Relaxed structures from a DFT study of a free-standing (101) film of 6 cation layers cut from rutile (P42/mnm) TiO2; 2×1 cell, with 2 × (O replaced by 2 F) on each face per 50 Å² cell

They can include metastable forms, forms that only their symmetry keeps from distorting, and reference structures, such as a clean host or a free molecule. Many lattices were held, and may come from another functional. Learned potentials proposed many of the starting structures, and made any amorphous part.

A film (8 F, 44 O and 24 Ti atoms), relaxed in r2SCAN+rVV10:
76
Lattice="9.1678 0 0 0 5.4515 0 0 0 29.7" pbc="T T F"
F 5.977 0.018 6.99
F 1 2.572 6.997
F 3.313 3.785 7.937
F 8.274 0.952 8.032
O 3.56 1.068 7.962
O 7.806 3.675 7.964
Ti 0.031 2.62 8.469
Ti 6.821 5.086 8.493
Ti 4.473 2.362 8.809
Ti 2.457 5.319 8.819
O 0.942 4.075 9.345
O 1.379 1.302 9.434
O 5.979 1.388 9.378
O 5.465 4.078 9.371
O 3.662 2.57 10.391
O 8.317 2.561 10.39
O 3.216 5.31 10.417
O 7.773 5.273 10.358
Ti 6.98 1.394 11.014
Ti 9.149 4.137 11.057
Ti 2.125 1.447 11.187
Ti 4.731 4.142 11.161
O 0.881 0.223 11.894
O 5.499 0.232 11.879
O 6.002 2.945 11.866
O 1.396 2.984 11.9
O 7.776 1.429 12.846
O 3.717 4.162 12.845
O 8.276 4.154 12.841
O 3.182 1.44 12.856
Ti 4.565 0.272 13.589
Ti 6.915 2.958 13.588
Ti 9.119 0.23 13.65
Ti 2.353 2.992 13.663
O 0.905 1.818 14.368
O 5.491 1.821 14.355
O 1.402 4.547 14.362
O 5.989 4.545 14.36
O 3.693 0.317 15.329
O 8.279 0.314 15.344
O 3.199 3.046 15.342
O 7.777 3.034 15.332
Ti 4.637 1.85 16.074
Ti 0.047 1.922 16.072
Ti 6.836 4.574 16.063
Ti 2.259 4.652 16.089
O 6.004 0.695 16.85
O 0.9 3.437 16.849
O 5.471 3.418 16.842
O 1.402 0.711 16.865
O 3.689 1.878 17.801
O 8.295 1.914 17.83
O 3.177 4.642 17.804
O 7.791 4.623 17.814
Ti 7.037 0.707 18.521
Ti 4.425 3.416 18.521
Ti 2.245 0.73 18.663
Ti 0.075 3.462 18.67
O 1.436 2.303 19.31
O 5.952 2.29 19.305
O 0.892 5.035 19.339
O 5.506 5.002 19.28
O 7.753 0.78 20.324
O 8.265 3.472 20.321
O 3.667 3.56 20.264
O 3.228 0.787 20.357
Ti 6.76 2.494 20.885
Ti 4.75 4.994 20.88
Ti 2.316 2.242 21.234
Ti 9.105 5.225 21.205
O 0.925 1.185 21.734
O 5.848 3.791 21.735
F 1.393 3.91 21.669
F 5.601 1.076 21.762
F 3.289 2.289 22.704
F 8.263 4.846 22.71

A film (8 F, 44 O and 24 Ti atoms), relaxed in r2SCAN+rVV10:
76
Lattice="9.1678 0 0 0 5.4515 0 0 0 29.7" pbc="T T F"
F 5.966 0.032 6.986
F 0.99 2.584 6.992
F 3.302 3.798 7.935
F 8.263 0.966 8.028
O 3.548 1.08 7.962
O 7.795 3.688 7.962
Ti 0.024 2.635 8.466
Ti 6.811 5.099 8.489
Ti 4.461 2.374 8.805
Ti 2.443 5.329 8.819
O 0.932 4.086 9.341
O 1.368 1.314 9.433
O 5.968 1.402 9.374
O 5.454 4.092 9.37
O 3.652 2.582 10.388
O 8.307 2.571 10.386
O 3.205 5.321 10.417
O 7.762 5.285 10.354
Ti 6.967 1.405 11.01
Ti 9.127 4.143 11.061
Ti 2.119 1.457 11.186
Ti 4.721 4.155 11.157
O 0.872 0.234 11.892
O 5.489 0.246 11.876
O 1.387 2.996 11.897
O 5.991 2.958 11.863
O 7.764 1.439 12.843
O 3.707 4.176 12.843
O 8.266 4.165 12.835
O 3.173 1.453 12.853
Ti 9.11 0.235 13.632
Ti 4.569 0.295 13.593
Ti 2.353 3.015 13.647
Ti 6.882 2.952 13.595
O 0.897 1.827 14.36
O 5.475 1.835 14.356
O 1.39 4.556 14.366
O 5.981 4.558 14.355
O 3.679 0.325 15.328
O 8.27 0.326 15.339
O 7.773 3.048 15.323
O 3.186 3.056 15.339
Ti 4.576 1.844 16.105
Ti 0.057 1.918 16.054
Ti 2.24 4.646 16.096
Ti 6.854 4.581 16.051
O 5.987 0.705 16.834
O 5.463 3.43 16.836
O 1.388 0.713 16.861
O 0.897 3.437 16.856
O 3.677 1.917 17.811
O 8.272 1.932 17.807
O 7.777 4.639 17.808
O 3.181 4.66 17.809
Ti 6.983 0.722 18.497
Ti 4.492 3.463 18.507
Ti 2.224 0.699 18.679
Ti 0.028 3.421 18.659
O 1.39 2.278 19.328
O 5.94 2.315 19.288
O 0.889 5.001 19.328
O 5.509 5.041 19.286
O 3.196 0.781 20.346
O 7.805 0.8 20.278
O 3.643 3.531 20.279
O 8.252 3.503 20.345
Ti 6.623 2.433 20.963
Ti 4.827 5.161 20.967
Ti 2.464 2.391 21.11
Ti 8.985 5.112 21.113
F 0.939 1.14 21.681
O 5.628 1.097 21.749
O 5.82 3.823 21.746
F 1.338 3.867 21.683
F 3.175 2.24 22.712
F 8.271 4.964 22.714

A film (8 F, 44 O and 24 Ti atoms), relaxed in r2SCAN+rVV10:
76
Lattice="9.1678 0 0 0 5.4515 0 0 0 29.7" pbc="T T F"
F 5.48 2.641 6.985
F 1.394 5.367 6.984
O 8.116 1.059 7.949
O 7.929 3.784 7.945
F 3.636 1.015 8.009
F 3.238 3.742 8.011
Ti 4.759 2.491 8.582
Ti 2.111 5.22 8.584
Ti 8.922 2.446 8.729
Ti 7.123 5.169 8.727
O 5.494 4.099 9.35
O 1.381 1.376 9.352
O 5.938 1.35 9.417
O 0.935 4.078 9.418
O 3.686 2.604 10.367
O 8.235 2.565 10.407
O 3.186 5.33 10.366
O 7.804 5.289 10.407
Ti 2.332 1.458 11.037
Ti 4.523 4.182 11.02
Ti 6.787 1.418 11.185
Ti 0.104 4.149 11.201
O 0.904 0.239 11.887
O 5.477 0.222 11.887
O 1.4 2.947 11.89
O 5.971 2.962 11.885
O 3.195 1.444 12.837
O 3.684 4.171 12.839
O 7.758 1.449 12.858
O 8.282 4.175 12.861
Ti 4.549 0.237 13.608
Ti 9.148 0.294 13.625
Ti 2.357 2.963 13.633
Ti 6.85 3.02 13.604
O 0.903 1.829 14.369
O 5.476 1.827 14.363
O 1.396 4.552 14.364
O 5.976 4.556 14.367
O 3.68 0.32 15.333
O 8.275 0.322 15.339
O 3.187 3.048 15.337
O 7.774 3.045 15.334
Ti 0.03 1.909 16.093
Ti 4.602 1.854 16.075
Ti 2.223 4.635 16.07
Ti 6.899 4.579 16.098
O 5.993 0.7 16.844
O 5.468 3.426 16.84
O 1.387 0.704 16.864
O 0.899 3.429 16.863
O 3.678 1.91 17.814
O 8.273 1.926 17.815
O 7.78 4.638 17.816
O 3.183 4.653 17.811
Ti 6.963 0.728 18.516
Ti 4.478 3.45 18.5
Ti 2.251 0.691 18.664
Ti 0.06 3.418 18.681
O 1.396 2.269 19.336
O 5.946 2.309 19.294
O 0.897 4.995 19.335
O 5.515 5.034 19.294
O 3.201 0.771 20.349
O 7.813 0.797 20.285
O 3.647 3.52 20.284
O 8.257 3.5 20.351
Ti 6.628 2.43 20.974
Ti 4.829 5.153 20.972
Ti 2.471 2.379 21.118
Ti 8.992 5.108 21.119
F 0.947 1.132 21.695
F 1.344 3.857 21.692
O 5.635 1.089 21.752
O 5.821 3.815 21.755
F 3.19 2.228 22.716
F 8.269 4.954 22.715
